Relaxed crystal structures

Na6AgF12 (P-1), relaxed in r2SCAN:
{"group": "P-1", "cell": {"a": 6.285, "b": 6.388, "c": 6.637, "alpha": 101.66, "beta": 94.52, "gamma": 99.06}, "sites": [["Na", "2i", 0.1615, 0.2797, 0.6071], ["Na", "2i", 0.3074, 0.6023, 0.1246], ["Na", "2i", 0.3642, 0.8234, 0.6938], ["Ag", "1a", 0, 0, 0], ["F", "2i", 0.0294, 0.9495, 0.6825], ["F", "2i", 0.0398, 0.3026, 0.9794], ["F", "2i", 0.1271, 0.5525, 0.4321], ["F", "2i", 0.3056, 0.9973, 0.0405], ["F", "2i", 0.4049, 0.5356, 0.8054], ["F", "2i", 0.4795, 0.1438, 0.5943]]}

NaLi4F5 (Immm), relaxed in r2SCAN:
{"group": "Immm", "cell": {"a": 2.926, "b": 3.941, "c": 15.632}, "sites": [["Na", "2c", 0.5, 0.5, 0], ["Li", "4i", 0, 0, 0.1194], ["Li", "4i", 0, 0, 0.2974], ["F", "2a", 0, 0, 0], ["F", "4j", 0.5, 0, 0.38], ["F", "4j", 0.5, 0, 0.2017]]}

NaLi4F5 (Cmc21), relaxed in r2SCAN:
{"group": "Cmc2_1", "cell": {"a": 16.384, "b": 5.516, "c": 4.772}, "sites": [["Na", "4a", 0, 0.1881, 0.5], ["Li", "8b", 0.2064, 0.1664, 0.5276], ["Li", "8b", 0.3909, 0.1639, 0.5296], ["F", "4a", 0, 0.2141, 0.9779], ["F", "8b", 0.2005, 0.1589, 0.9196], ["F", "8b", 0.3828, 0.1543, 0.9176]]}

NaLi4F5 (R-3m), relaxed in r2SCAN:
{"group": "R-3m", "cell": {"a": 2.905, "c": 71.815}, "sites": [["Na", "6c", 0, 0, 0.3532], ["Li", "6c", 0, 0, 0.0556], ["Li", "6c", 0, 0, 0.246], ["Li", "6c", 0, 0, 0.4524], ["Li", "6c", 0, 0, 0.1508], ["F", "3a", 0, 0, 0], ["F", "6c", 0, 0, 0.2935], ["F", "6c", 0, 0, 0.4048], ["F", "6c", 0, 0, 0.1032], ["F", "6c", 0, 0, 0.1984], ["F", "3b", 0, 0, 0.5]]}
